Relaxed point defects in Ga12SO17 (Cm)

Each is one defect in a periodic cell, named by the atoms that it adds and removes. Nearby atoms may have rearranged, and its site needn't be the most stable one. Unless it was free, the lattice is the bulk crystal's, which may come from another functional.

S in place of one Ga atom (Ga47O68S5, charge +2, atomic moments summing to 0.8 μB), loosely relaxed in r2SCAN:
120
Lattice="1.4017 -9.2278 -5.7632 1.4017 9.2278 -5.7632 12.2777 0 -0.0422" pbc="T T T"
S 5.041 0.001 -10.944
Ga 7.469 -1.523 -10.352
Ga 13.675 0.001 -10.416
Ga 7.469 1.524 -10.352
O 14.655 -1.553 -10.095
O 14.655 1.554 -10.094
O 8.471 0.001 -10.024
Ga 10.409 -2.976 -9.666
Ga 4.253 -1.725 -9.692
Ga 10.4 0 -9.718
Ga 4.253 1.726 -9.692
Ga 10.408 2.977 -9.666
O 12.392 -2.99 -8.974
O 12.371 0.001 -9.033
O 12.392 2.991 -8.973
O 6.161 -1.533 -8.922
O 6.162 1.535 -8.922
O 10.323 -4.592 -8.382
O 10.324 4.593 -8.382
O 4.151 -3.096 -8.267
O 10.274 -1.523 -8.274
O 10.273 1.524 -8.274
O 4.151 3.098 -8.268
O 3.802 0.001 -8.162
Ga 6.04 -6.147 -7.587
Ga 12.21 -4.6 -7.594
Ga 6.066 -3.067 -7.583
Ga 12.181 -1.532 -7.644
Ga 12.179 1.534 -7.644
Ga 6.066 3.068 -7.583
Ga 12.21 4.601 -7.594
Ga 6.04 6.148 -7.587
Ga 6.178 0.001 -7.5
O 7.94 -6.183 -7.338
O 7.961 -3.044 -7.321
O 1.988 -1.558 -7.282
O 1.99 1.559 -7.281
O 7.961 3.045 -7.321
O 7.94 6.184 -7.338
O 1.855 -4.606 -7.238
Ga 8.879 -4.621 -7.221
S 2.577 0.002 -7.224
O 8.037 0.001 -7.22
O 1.855 4.607 -7.238
Ga 8.879 4.622 -7.221
Ga 2.781 -6.157 -6.911
Ga 2.909 -3.16 -6.87
Ga 8.974 -1.554 -6.9
Ga 8.973 1.555 -6.9
Ga 2.91 3.163 -6.87
Ga 2.781 6.159 -6.911
O 11.948 -6.169 -6.45
O 11.967 0.001 -6.466
O 11.948 6.17 -6.45
O 5.744 -7.672 -6.432
O 5.691 -4.598 -6.424
O 11.987 -3.017 -6.45
O 5.763 -1.54 -6.396
O 5.762 1.541 -6.396
O 11.988 3.018 -6.45
O 5.691 4.599 -6.424
O 5.744 7.673 -6.432
S 3.498 0.001 -5.431
S 9.85 -4.624 -5.279
S 9.851 4.625 -5.279
O 9.365 -7.738 -5.123
O 3.269 -6.073 -5.129
O 3.269 -3.106 -5.085
O 9.407 -1.499 -5.112
O 9.407 1.5 -5.112
O 3.269 3.107 -5.084
O 3.27 6.075 -5.129
O 9.365 7.739 -5.123
Ga 12.235 -6.13 -4.624
Ga 6.115 -4.619 -4.623
Ga 12.239 -3.083 -4.611
Ga 6.148 -1.55 -4.572
Ga 12.257 0.001 -4.632
Ga 6.148 1.551 -4.572
Ga 12.239 3.084 -4.611
Ga 6.115 4.62 -4.622
Ga 12.235 6.131 -4.624
O 7.09 -6.168 -4.312
O 13.257 -4.609 -4.305
O 7.135 -3.094 -4.314
O 13.258 -1.538 -4.337
O 7.119 0.001 -4.28
O 13.258 1.54 -4.337
O 7.135 3.095 -4.314
O 13.257 4.61 -4.304
O 7.09 6.169 -4.312
Ga 2.892 -4.599 -3.924
Ga 9.04 -2.989 -3.888
Ga 9.036 0.001 -3.941
Ga 9.04 2.99 -3.888
Ga 2.892 4.601 -3.923
Ga 2.845 -1.663 -3.846
Ga 2.845 1.664 -3.846
O 4.804 -4.613 -3.253
O 4.782 -1.542 -3.267
O 10.946 0.001 -3.277
O 4.782 1.543 -3.267
O 4.804 4.614 -3.253
O 10.976 -3.025 -3.213
O 10.976 3.027 -3.213
O 2.761 0.001 -2.646
O 2.729 -3.088 -2.482
O 8.866 -1.536 -2.505
O 8.866 1.537 -2.505
O 2.729 3.089 -2.482
Ga 10.79 -1.538 -1.852
Ga 10.789 1.539 -1.852
Ga 4.662 0.001 -1.826
O 0.426 -1.552 -1.538
O 6.561 0 -1.496
O 0.426 1.554 -1.538
Ga 1.353 0.001 -1.426
Ga 7.529 -1.533 -1.157
Ga 7.529 1.534 -1.157
O 10.458 0.001 -0.684

Ga in place of one O atom (Ga49O67S4, charge +1), loosely relaxed in r2SCAN:
120
Lattice="1.4017 -9.2278 -5.7632 1.4017 9.2278 -5.7632 12.2777 0 -0.0422" pbc="T T T"
S 5.152 -0.001 -10.968
Ga 7.493 -1.549 -10.35
Ga 13.691 -0.001 -10.374
Ga 7.493 1.548 -10.35
O 14.667 -1.544 -10.057
O 8.49 -0.001 -10.068
O 14.667 1.542 -10.057
Ga 10.395 0 -9.794
Ga 4.294 -1.648 -9.634
Ga 4.294 1.647 -9.634
O 12.386 -3.054 -9.037
O 6.225 -1.622 -8.955
O 12.322 -0.001 -9.043
O 6.225 1.62 -8.955
O 12.386 3.052 -9.037
O 10.35 -4.625 -8.41
O 10.224 -1.598 -8.397
O 10.223 1.597 -8.398
O 10.35 4.623 -8.41
O 4.17 -0.001 -8.349
O 4.105 -3.078 -8.242
O 4.105 3.077 -8.242
Ga 12.178 -1.609 -7.788
Ga 12.177 1.607 -7.787
Ga 6.062 -6.129 -7.569
Ga 12.216 -4.625 -7.614
Ga 6.03 -3.084 -7.597
Ga 6.016 -0.001 -7.565
Ga 6.03 3.082 -7.597
Ga 12.216 4.624 -7.614
Ga 6.063 6.127 -7.569
O 7.971 -6.147 -7.336
O 7.945 -3.065 -7.334
O 14.037 -1.527 -7.294
O 7.923 0 -7.32
O 14.037 1.526 -7.294
O 7.945 3.064 -7.334
Ga 8.913 4.597 -7.25
O 7.972 6.146 -7.336
O 1.833 -4.612 -7.237
Ga 8.913 -4.599 -7.25
Ga 2.751 -0.001 -7.168
O 1.832 4.611 -7.237
Ga 8.884 -1.535 -7.035
Ga 8.884 1.534 -7.034
Ga 2.817 -6.143 -6.901
Ga 2.773 -3.062 -6.888
Ga 2.773 3.06 -6.888
Ga 2.817 6.142 -6.902
O 11.939 -3.002 -6.455
O 11.939 3 -6.455
O 5.809 -7.651 -6.416
O 11.92 -6.172 -6.446
O 5.71 -4.595 -6.42
O 5.79 -1.572 -6.419
O 5.79 1.571 -6.419
O 5.71 4.594 -6.419
O 11.919 6.171 -6.447
O 5.809 7.65 -6.416
Ga 10.935 0 -5.97
S 9.872 -4.563 -5.308
S 9.872 4.562 -5.308
O 9.382 -7.72 -5.177
O 9.49 -1.373 -5.226
S 3.726 -0.001 -5.239
O 9.491 1.372 -5.226
O 9.382 7.719 -5.177
O 3.235 -6.103 -5.1
O 3.27 -3.123 -5.113
O 3.269 3.121 -5.113
O 3.235 6.101 -5.1
Ga 12.295 -6.129 -4.633
Ga 6.117 -4.58 -4.623
Ga 12.29 -3.03 -4.613
Ga 6.112 -1.533 -4.598
Ga 6.112 1.532 -4.598
Ga 12.29 3.027 -4.613
Ga 6.117 4.578 -4.622
Ga 12.295 6.127 -4.634
O 7.103 -6.122 -4.34
O 13.258 -4.587 -4.317
O 7.17 -3.055 -4.343
O 7.129 -0.001 -4.302
Ga 12.409 -0.003 -4.286
O 7.171 3.053 -4.343
O 13.258 4.585 -4.317
O 7.103 6.121 -4.339
O 1.099 -1.583 -4.117
O 1.097 1.579 -4.118
Ga 8.996 -6.205 -3.994
Ga 8.997 6.204 -3.994
Ga 2.893 -4.608 -3.928
Ga 9.063 -2.972 -3.903
Ga 9.063 2.972 -3.902
Ga 2.893 4.606 -3.928
Ga 2.973 -1.657 -3.844
Ga 8.989 0 -3.823
Ga 2.972 1.655 -3.845
O 4.806 -4.611 -3.26
O 4.806 4.609 -3.26
O 10.984 -2.965 -3.232
O 4.863 -1.618 -3.189
O 4.863 1.616 -3.189
O 10.984 2.964 -3.232
O 10.913 0 -3.032
O 2.825 -0.001 -2.559
O 2.764 -3.114 -2.462
O 8.846 -1.542 -2.543
O 8.846 1.541 -2.543
O 2.763 3.112 -2.463
Ga 10.8 -1.518 -1.786
Ga 4.667 -0.001 -1.778
Ga 10.8 1.517 -1.786
O 0.434 -1.546 -1.45
O 6.578 -0.001 -1.525
O 0.435 1.545 -1.45
Ga 1.404 -0.001 -1.37
Ga 7.51 -1.548 -1.191
Ga 7.51 1.546 -1.191
O 10.387 -0.001 -0.595

Ga in place of one O atom (Ga49O67S4, charge +3), loosely relaxed in r2SCAN:
120
Lattice="1.4017 -9.2278 -5.7632 1.4017 9.2278 -5.7632 12.2777 0 -0.0422" pbc="T T T"
S 5.074 0.01 -10.968
Ga 13.6 0.07 -10.43
Ga 7.378 1.513 -10.386
Ga 7.475 -1.517 -10.343
O 14.633 -1.449 -10.073
O 8.456 0.042 -10.078
O 14.605 1.685 -10.147
Ga 10.397 -2.978 -9.69
Ga 10.39 -0.015 -9.718
Ga 10.221 2.95 -9.696
Ga 4.246 -1.638 -9.611
Ga 4.27 1.55 -9.462
Ga 13.274 3.047 -9.453
O 12.365 -3.043 -8.973
O 12.319 0.014 -9.028
O 6.201 -1.61 -8.941
O 6.184 1.606 -8.925
O 10.302 -4.617 -8.418
O 10.334 4.543 -8.365
O 10.243 -1.547 -8.272
O 4.141 -0.028 -8.298
O 10.271 1.569 -8.274
O 4.083 -3.106 -8.238
O 4.086 3.079 -8.2
Ga 12.197 -4.628 -7.712
Ga 6.01 -3.09 -7.615
Ga 12.155 -1.593 -7.594
Ga 6.047 3.066 -7.551
Ga 6.03 6.162 -7.553
Ga 6.051 -0.049 -7.523
Ga 12.114 1.444 -7.522
O 14.067 1.549 -7.404
O 7.951 3.044 -7.352
Ga 12.114 4.715 -7.436
O 1.784 -1.631 -7.282
O 7.963 -0.038 -7.27
O 1.791 4.625 -7.257
O 7.939 6.181 -7.341
O 8.001 -6.178 -7.234
Ga 8.964 -4.623 -7.166
O 7.913 -3.134 -7.245
Ga 2.673 -0.054 -7.161
Ga 8.856 4.616 -7.22
O 1.937 -4.801 -7.073
Ga 8.898 -1.585 -6.917
Ga 8.891 1.516 -6.931
Ga 2.748 3.078 -6.857
Ga 2.725 6.196 -6.876
Ga 2.752 -3.152 -6.85
Ga 3.873 -6.077 -6.662
O 5.478 -7.444 -6.455
O 11.893 -6.17 -6.537
O 11.924 -3.136 -6.452
O 11.962 3.038 -6.464
O 5.43 -4.739 -6.421
O 5.752 -1.627 -6.394
O 11.821 -0.064 -6.417
O 5.791 1.533 -6.405
O 5.709 4.613 -6.414
O 11.902 6.26 -6.379
O 5.737 7.688 -6.411
Ga 13.603 -6.173 -5.842
S 9.825 4.612 -5.291
S 9.89 -4.714 -5.186
S 3.673 -0.036 -5.246
O 9.359 -7.737 -5.101
O 9.376 -1.547 -5.129
O 9.335 1.464 -5.146
O 3.228 3.112 -5.115
O 3.188 6.119 -5.092
O 9.361 7.742 -5.132
O 3.126 -6.126 -5.007
O 3.168 -3.173 -5.041
Ga 6.028 -4.622 -4.619
Ga 12.191 -3.18 -4.619
Ga 6.084 -1.592 -4.567
Ga 12.248 -0.069 -4.616
Ga 6.15 1.485 -4.599
Ga 12.267 3.066 -4.607
Ga 6.153 4.627 -4.628
Ga 12.266 6.206 -4.562
O 7.003 -6.171 -4.368
O 13.177 -4.808 -4.339
O 7.098 -3.15 -4.334
O 13.209 -1.625 -4.326
O 7.091 -0.068 -4.266
O 13.226 1.489 -4.333
O 7.09 3.065 -4.285
O 13.213 4.631 -4.297
O 7.1 6.178 -4.308
Ga 8.998 -0.037 -3.973
Ga 2.851 4.619 -3.951
Ga 9.012 -3.008 -3.894
Ga 2.823 -1.65 -3.864
Ga 2.843 1.6 -3.92
Ga 8.995 2.962 -3.937
Ga 2.844 -4.571 -3.75
O 10.919 -0.005 -3.281
O 10.951 3 -3.286
O 4.834 4.63 -3.252
O 4.75 -4.63 -3.232
O 10.954 -3.038 -3.177
O 4.785 -1.623 -3.19
O 4.873 1.521 -3.204
O 2.814 3.093 -2.663
O 2.732 0.017 -2.586
O 8.84 -1.547 -2.508
O 8.836 1.512 -2.547
O 2.676 -3.089 -2.442
Ga 4.844 3.063 -2.054
Ga 10.767 1.528 -1.951
Ga 4.613 -0.036 -1.871
Ga 10.767 -1.498 -1.848
O 0.395 -1.493 -1.521
O 6.5 0.03 -1.436
Ga 1.304 0.09 -1.387
O 0.441 1.699 -1.384
Ga 7.493 -1.522 -1.161
Ga 7.578 1.504 -1.15
O 10.421 0.05 -0.702

Ga in place of one O atom (Ga49O67S4, charge +5), loosely relaxed in r2SCAN:
120
Lattice="1.4017 -9.2278 -5.7632 1.4017 9.2278 -5.7632 12.2777 0 -0.0422" pbc="T T T"
S 5.125 -0.004 -11.019
Ga 7.467 -1.519 -10.358
Ga 13.554 0.118 -10.432
Ga 7.443 1.522 -10.364
O 14.638 1.707 -10.176
O 14.62 -1.393 -10.061
O 8.454 0.028 -10.062
Ga 10.367 -2.974 -9.665
Ga 4.236 -1.636 -9.653
Ga 10.389 -0.024 -9.72
Ga 10.216 2.943 -9.712
Ga 4.358 1.515 -9.556
O 12.352 -3.019 -8.952
O 12.316 0.118 -8.997
Ga 14.289 3.109 -8.969
O 6.189 -1.606 -8.95
O 6.186 1.666 -8.944
O 10.273 -4.589 -8.408
O 4.066 -3.092 -8.259
O 10.238 -1.515 -8.265
O 4.132 -0.001 -8.343
O 10.263 1.595 -8.271
O 10.331 4.56 -8.343
O 3.901 3.051 -8.249
Ga 12.16 -4.613 -7.713
Ga 6.04 -3.069 -7.608
Ga 12.122 -1.612 -7.557
Ga 6.108 3.077 -7.555
Ga 5.999 6.148 -7.553
Ga 6.03 -0.051 -7.517
O 14.016 1.72 -7.527
Ga 12.015 1.384 -7.442
O 14.065 4.453 -7.417
Ga 12.025 4.788 -7.377
O 14.026 -1.578 -7.341
Ga 2.636 -0.001 -7.255
O 7.941 -0.025 -7.268
O 7.968 3.06 -7.339
O 7.903 6.177 -7.344
O 8.038 -6.171 -7.197
O 7.935 -3.131 -7.188
Ga 8.857 4.638 -7.196
O 1.836 -4.725 -7.122
Ga 9.003 -4.617 -7.084
Ga 2.707 -3.118 -6.9
Ga 8.898 -1.565 -6.899
Ga 8.88 1.519 -6.92
Ga 2.707 6.161 -6.929
O 11.874 -6.154 -6.575
Ga 2.894 3.047 -6.604
Ga 4.144 -6.033 -6.518
O 11.93 3.053 -6.541
O 5.544 -7.387 -6.41
O 11.851 -3.116 -6.428
O 5.721 -1.608 -6.403
O 11.803 -0.089 -6.366
O 5.734 1.562 -6.439
O 5.637 4.583 -6.426
O 5.721 7.677 -6.432
O 5.483 -4.655 -6.348
O 11.919 6.296 -6.33
Ga 13.616 -6.173 -5.98
S 3.574 0.073 -5.3
S 9.818 4.625 -5.276
O 9.337 -7.749 -5.09
S 9.981 -4.76 -5.108
O 3.217 -3.103 -5.114
O 9.392 -1.548 -5.114
O 9.34 1.464 -5.149
O 3.121 6.078 -5.131
O 9.358 7.731 -5.115
O 3.09 -6.101 -5.035
O 3.331 3.134 -4.924
Ga 6.093 -4.583 -4.567
Ga 12.143 -3.168 -4.608
Ga 6.088 -1.582 -4.588
Ga 12.237 -0.061 -4.565
Ga 6.117 1.485 -4.629
Ga 12.182 3.089 -4.634
Ga 6.119 4.63 -4.63
Ga 12.262 6.244 -4.515
O 13.247 -4.733 -4.378
O 13.203 1.535 -4.402
O 13.19 4.626 -4.362
O 7.015 -6.148 -4.322
O 7.124 -3.111 -4.306
O 13.197 -1.626 -4.325
O 7.077 -0.052 -4.3
O 7.054 3.064 -4.297
O 7.079 6.174 -4.327
Ga 8.983 -0.04 -3.965
Ga 2.922 -4.479 -3.868
Ga 9.032 -3.011 -3.885
Ga 2.81 -1.607 -3.917
Ga 8.967 2.958 -3.941
Ga 2.779 1.604 -3.795
Ga 2.787 4.654 -3.845
O 10.898 -0.021 -3.262
O 10.899 2.994 -3.31
O 4.744 -4.642 -3.228
O 4.754 -1.615 -3.24
O 4.873 1.488 -3.188
O 4.838 4.648 -3.207
O 10.975 -3.061 -3.11
O 2.717 0.022 -2.585
O 8.806 1.495 -2.568
O 2.78 3.11 -2.558
O 2.662 -3.091 -2.483
O 8.835 -1.562 -2.496
Ga 4.928 3.043 -2.11
Ga 10.717 1.523 -1.955
Ga 4.648 -0.094 -1.922
Ga 10.745 -1.47 -1.819
O 0.379 -1.519 -1.513
O 12.603 1.611 -1.463
O 6.5 0.011 -1.427
Ga 1.273 0.072 -1.395
Ga 7.492 -1.54 -1.146
Ga 7.585 1.484 -1.144
O 10.338 0.054 -0.681

Ga in place of one O atom (Ga49O67S4, charge -1), loosely relaxed in r2SCAN:
120
Lattice="1.4017 -9.2278 -5.7632 1.4017 9.2278 -5.7632 12.2777 0 -0.0422" pbc="T T T"
S 5.122 0.001 -10.999
Ga 13.763 -0.001 -10.45
Ga 7.499 -1.541 -10.339
Ga 7.499 1.54 -10.34
O 14.706 -1.56 -10.102
O 8.489 0 -10.076
O 14.705 1.559 -10.103
Ga 10.42 0 -9.797
Ga 4.31 -1.661 -9.647
Ga 4.309 1.662 -9.648
O 12.375 -0.005 -9.232
O 12.412 -3.034 -9.018
O 6.204 -1.637 -8.976
O 6.204 1.638 -8.976
O 12.407 3.027 -9.014
O 10.33 -4.601 -8.384
O 10.245 -1.581 -8.434
O 4.183 0 -8.361
O 10.234 1.579 -8.436
O 10.328 4.599 -8.383
O 4.128 -3.104 -8.259
O 4.128 3.106 -8.261
Ga 12.279 -1.513 -7.804
Ga 12.277 1.506 -7.789
Ga 6.051 -6.129 -7.578
Ga 12.209 -4.586 -7.605
Ga 6.079 -3.066 -7.591
Ga 6.075 3.068 -7.592
Ga 12.21 4.585 -7.604
Ga 6.05 6.129 -7.579
Ga 5.971 0 -7.537
O 7.952 -6.109 -7.321
O 7.986 -2.973 -7.31
O 1.874 -1.561 -7.312
O 7.812 -0.001 -7.335
O 1.879 1.566 -7.315
O 7.981 2.977 -7.31
O 7.949 6.11 -7.319
O 1.836 -4.596 -7.228
Ga 8.891 -4.542 -7.214
Ga 2.778 0.002 -7.159
Ga 8.888 4.544 -7.215
O 1.838 4.598 -7.229
Ga 2.781 -6.144 -6.905
Ga 2.831 -3.082 -6.886
Ga 8.975 -1.401 -6.934
Ga 8.966 1.405 -6.942
Ga 2.833 3.085 -6.885
Ga 2.782 6.147 -6.905
O 11.942 -2.968 -6.461
O 11.943 2.976 -6.458
O 5.795 -7.645 -6.411
O 11.945 -6.151 -6.441
O 5.703 -4.591 -6.429
O 5.712 -1.592 -6.405
O 5.711 1.593 -6.406
O 5.702 4.592 -6.428
O 11.946 6.151 -6.441
O 5.795 7.646 -6.41
Ga 10.984 0.002 -6.258
S 9.859 -4.593 -5.279
S 9.858 4.592 -5.281
O 9.351 -7.717 -5.192
S 3.704 0 -5.216
O 9.349 7.716 -5.192
O 3.243 -6.084 -5.117
O 3.266 -3.125 -5.095
O 3.267 3.126 -5.094
O 3.244 6.085 -5.117
O 9.226 -1.538 -5.034
O 9.245 1.531 -5.045
Ga 12.284 -6.125 -4.625
Ga 6.079 -4.61 -4.625
Ga 12.241 -3.028 -4.618
Ga 6.103 -1.547 -4.591
Ga 6.1 1.547 -4.592
Ga 12.244 3.028 -4.616
Ga 6.083 4.608 -4.624
Ga 12.29 6.123 -4.628
Ga 12.287 -0.004 -4.407
O 7.092 -6.127 -4.34
O 13.245 -4.574 -4.314
O 7.084 -3.102 -4.29
O 7.061 0.002 -4.258
O 7.089 3.098 -4.295
O 13.25 4.573 -4.312
O 7.093 6.127 -4.338
O 1.045 -1.558 -4.156
O 1.043 1.553 -4.157
Ga 8.997 -6.236 -3.966
Ga 8.997 6.234 -3.968
Ga 2.877 -4.609 -3.917
Ga 8.988 -3.005 -3.857
Ga 8.987 -0.002 -3.879
Ga 8.994 3.001 -3.863
Ga 2.881 4.61 -3.916
Ga 2.922 -1.651 -3.846
Ga 2.92 1.651 -3.846
O 4.791 -4.624 -3.249
O 10.971 -3.004 -3.209
O 4.831 -1.62 -3.183
O 4.83 1.622 -3.183
O 10.972 3.003 -3.21
O 4.793 4.625 -3.248
O 10.889 0 -3.073
O 2.802 0.001 -2.561
O 2.735 -3.102 -2.464
O 8.831 -1.556 -2.469
O 8.832 1.556 -2.475
O 2.735 3.103 -2.464
Ga 10.761 -1.535 -1.813
Ga 4.646 0.001 -1.781
Ga 10.762 1.535 -1.814
O 0.41 -1.551 -1.477
O 6.541 0.001 -1.512
O 0.41 1.554 -1.477
Ga 1.358 0.001 -1.407
Ga 7.471 -1.559 -1.188
Ga 7.474 1.561 -1.189
O 10.423 0.001 -0.646

Ga in place of one O atom (Ga49O67S4, charge -3), loosely relaxed in r2SCAN:
120
Lattice="1.4017 -9.2278 -5.7632 1.4017 9.2278 -5.7632 12.2777 0 -0.0422" pbc="T T T"
S 5.135 -0.001 -11.001
Ga 13.721 -0.001 -10.416
Ga 7.529 -1.542 -10.343
Ga 7.527 1.542 -10.344
O 8.5 0.001 -10.151
O 2.447 -1.545 -10.058
O 2.447 1.544 -10.058
Ga 10.458 -0.001 -9.784
Ga 4.319 -1.643 -9.627
Ga 4.319 1.642 -9.627
O 12.358 0 -9.228
O 12.398 -3.059 -8.988
O 6.231 -1.623 -8.974
O 6.23 1.622 -8.974
O 12.399 3.058 -8.988
O 10.096 -1.605 -8.576
O 10.103 1.606 -8.571
O 10.326 -4.639 -8.39
O 10.326 4.638 -8.39
O 4.158 -3.095 -8.256
O 4.2 -0.001 -8.345
O 4.158 3.093 -8.255
Ga 6.064 -6.132 -7.592
Ga 12.249 -4.676 -7.614
Ga 6.115 -3.053 -7.59
Ga 12.22 -1.621 -7.63
Ga 12.217 1.618 -7.632
Ga 6.115 3.051 -7.59
Ga 12.248 4.673 -7.615
Ga 6.064 6.13 -7.592
Ga 6.029 -0.001 -7.534
O 7.954 -6.113 -7.321
O 8.007 -2.966 -7.295
O 1.904 -1.603 -7.324
O 7.863 0 -7.298
O 1.902 1.601 -7.323
O 8.008 2.965 -7.295
O 7.954 6.111 -7.322
O 1.898 -4.648 -7.239
Ga 8.897 -4.54 -7.224
Ga 2.735 -0.001 -7.19
Ga 8.897 4.538 -7.224
O 1.897 4.645 -7.238
Ga 2.835 -6.177 -6.886
Ga 2.848 -3.11 -6.889
Ga 9.098 -1.38 -6.923
Ga 9.098 1.378 -6.922
Ga 2.848 3.108 -6.889
Ga 2.835 6.174 -6.885
O 5.788 -7.641 -6.422
O 11.965 -6.203 -6.417
O 5.691 -4.585 -6.449
O 12.039 -3.21 -6.425
O 5.721 -1.588 -6.403
Ga 11.131 -0.003 -6.39
O 5.721 1.587 -6.403
O 12.036 3.207 -6.427
O 5.692 4.583 -6.449
O 11.964 6.201 -6.417
O 5.789 7.641 -6.421
S 9.852 -4.591 -5.278
S 9.851 4.59 -5.278
O 9.39 -7.719 -5.231
S 3.689 -0.001 -5.245
O 9.391 7.718 -5.232
O 3.284 -6.103 -5.099
O 3.277 -3.151 -5.091
O 3.277 3.149 -5.091
O 3.284 6.102 -5.099
O 9.105 -1.544 -5.006
O 9.104 1.543 -5.005
Ga 12.279 -6.151 -4.594
Ga 6.05 -4.609 -4.645
Ga 12.287 -3.051 -4.606
Ga 6.131 -1.549 -4.597
Ga 6.133 1.547 -4.596
Ga 12.286 3.05 -4.607
Ga 6.05 4.607 -4.645
Ga 12.278 6.15 -4.594
Ga 12.273 0 -4.478
O 7.075 -6.105 -4.394
O 7.075 6.103 -4.395
O 13.271 -4.616 -4.268
O 7.056 -3.122 -4.276
O 7.056 3.121 -4.275
O 13.271 4.615 -4.269
O 7.037 -0.001 -4.204
O 1.062 -1.564 -4.141
O 1.062 1.564 -4.141
Ga 8.992 -6.237 -4.005
Ga 8.991 6.237 -4.005
Ga 2.888 -4.629 -3.897
Ga 8.968 -3.007 -3.854
Ga 2.936 -1.652 -3.864
Ga 9 -0.001 -3.902
Ga 2.937 1.65 -3.864
Ga 8.968 3.006 -3.854
Ga 2.888 4.627 -3.897
O 4.797 -4.633 -3.244
O 10.992 -2.998 -3.207
O 4.837 -1.622 -3.199
O 4.837 1.621 -3.199
O 10.992 2.997 -3.207
O 4.797 4.632 -3.244
O 10.905 -0.001 -3.09
O 2.821 -0.001 -2.566
O 2.761 -3.096 -2.466
O 8.851 -1.556 -2.457
O 8.851 1.555 -2.457
O 2.761 3.094 -2.467
Ga 10.778 -1.516 -1.81
Ga 4.65 -0.001 -1.785
Ga 10.779 1.515 -1.81
O 0.435 -1.551 -1.476
O 6.537 -0.001 -1.517
O 0.435 1.548 -1.476
Ga 1.375 -0.002 -1.417
Ga 7.483 -1.555 -1.2
Ga 7.483 1.554 -1.2
O 10.467 -0.001 -0.643

Ga in place of one O atom (Ga49O67S4, charge +2, atomic moments summing to 0.8 μB), loosely relaxed in r2SCAN:
120
Lattice="1.4017 -9.2278 -5.7632 1.4017 9.2278 -5.7632 12.2777 0 -0.0422" pbc="T T T"
S 5.154 -0.001 -10.963
Ga 7.495 -1.546 -10.353
Ga 13.675 -0.001 -10.375
Ga 7.495 1.545 -10.353
O 14.656 -1.538 -10.061
O 8.494 -0.001 -10.051
O 14.656 1.536 -10.061
Ga 10.388 0 -9.747
Ga 4.292 -1.649 -9.635
Ga 4.292 1.647 -9.635
O 12.389 -3.067 -9.047
O 6.228 -1.623 -8.958
O 12.335 -0.001 -8.972
O 6.228 1.622 -8.958
O 12.389 3.065 -9.047
O 10.352 -4.62 -8.404
O 4.171 -0.001 -8.356
O 10.352 4.618 -8.404
O 10.262 -1.565 -8.323
O 10.262 1.564 -8.324
O 4.105 -3.083 -8.248
O 4.105 3.081 -8.248
Ga 12.229 -1.653 -7.792
Ga 12.228 1.651 -7.791
Ga 6.064 -6.137 -7.574
Ga 12.216 -4.639 -7.611
Ga 6.023 -3.093 -7.603
Ga 6.017 -0.001 -7.576
Ga 6.023 3.092 -7.603
Ga 12.217 4.637 -7.611
Ga 6.064 6.136 -7.574
O 7.977 -6.164 -7.326
O 7.938 -3.09 -7.341
O 7.928 -0.001 -7.32
O 7.938 3.088 -7.341
O 7.977 6.162 -7.326
O 1.831 -4.617 -7.242
Ga 8.914 -4.617 -7.24
O 1.777 -1.533 -7.247
Ga 2.763 -0.001 -7.171
O 1.777 1.531 -7.247
O 1.831 4.615 -7.242
Ga 8.914 4.615 -7.24
Ga 8.841 -1.558 -7.034
Ga 8.842 1.557 -7.035
Ga 2.817 -6.148 -6.909
Ga 2.783 -3.075 -6.889
Ga 2.783 3.073 -6.889
Ga 2.817 6.147 -6.909
O 11.913 -6.18 -6.451
O 11.938 -3.012 -6.466
O 11.938 3.011 -6.466
O 11.913 6.179 -6.451
O 5.806 -7.656 -6.417
O 5.71 -4.608 -6.421
O 5.803 -1.575 -6.427
O 5.802 1.573 -6.426
O 5.71 4.606 -6.42
O 5.806 7.655 -6.417
Ga 10.833 0 -5.909
S 9.874 -4.557 -5.303
S 9.874 4.555 -5.303
O 9.482 -1.356 -5.232
S 3.734 -0.001 -5.239
O 9.482 1.355 -5.233
O 9.396 -7.73 -5.137
O 3.224 -6.109 -5.106
O 3.274 -3.123 -5.115
O 3.274 3.122 -5.115
O 3.224 6.107 -5.107
O 9.396 7.728 -5.137
Ga 12.302 -6.129 -4.644
Ga 6.126 -4.589 -4.625
Ga 12.268 -3.056 -4.625
Ga 6.099 -1.539 -4.602
Ga 6.099 1.538 -4.602
Ga 12.268 3.055 -4.625
Ga 6.126 4.588 -4.624
Ga 12.302 6.128 -4.645
O 7.12 -6.132 -4.327
O 13.259 -4.589 -4.32
O 7.17 -3.054 -4.342
O 7.106 -0.001 -4.302
O 7.17 3.053 -4.342
O 13.259 4.587 -4.32
O 7.12 6.131 -4.327
O 1.08 -1.583 -4.202
Ga 12.459 -0.002 -4.248
O 1.079 1.58 -4.202
Ga 9.007 -6.207 -3.976
Ga 9.007 6.205 -3.976
Ga 2.899 -4.608 -3.935
Ga 9.05 -2.982 -3.887
Ga 2.97 -1.659 -3.854
Ga 2.97 1.657 -3.854
Ga 9.05 2.981 -3.887
Ga 2.898 4.607 -3.935
Ga 8.931 0 -3.796
O 4.808 -4.607 -3.264
O 4.808 4.606 -3.264
O 10.978 -2.957 -3.238
O 4.86 -1.611 -3.187
O 4.859 1.609 -3.187
O 10.978 2.956 -3.238
O 10.921 -0.001 -3.11
O 2.806 -0.001 -2.582
O 2.756 -3.102 -2.477
O 8.85 -1.534 -2.532
O 8.85 1.533 -2.532
O 2.756 3.101 -2.477
Ga 10.804 -1.521 -1.798
Ga 4.67 -0.001 -1.785
Ga 10.804 1.52 -1.798
O 0.437 -1.542 -1.496
O 6.585 -0.001 -1.506
O 0.437 1.54 -1.496
Ga 1.41 -0.001 -1.364
Ga 7.515 -1.542 -1.156
Ga 7.515 1.54 -1.156
O 10.4 -0.001 -0.617
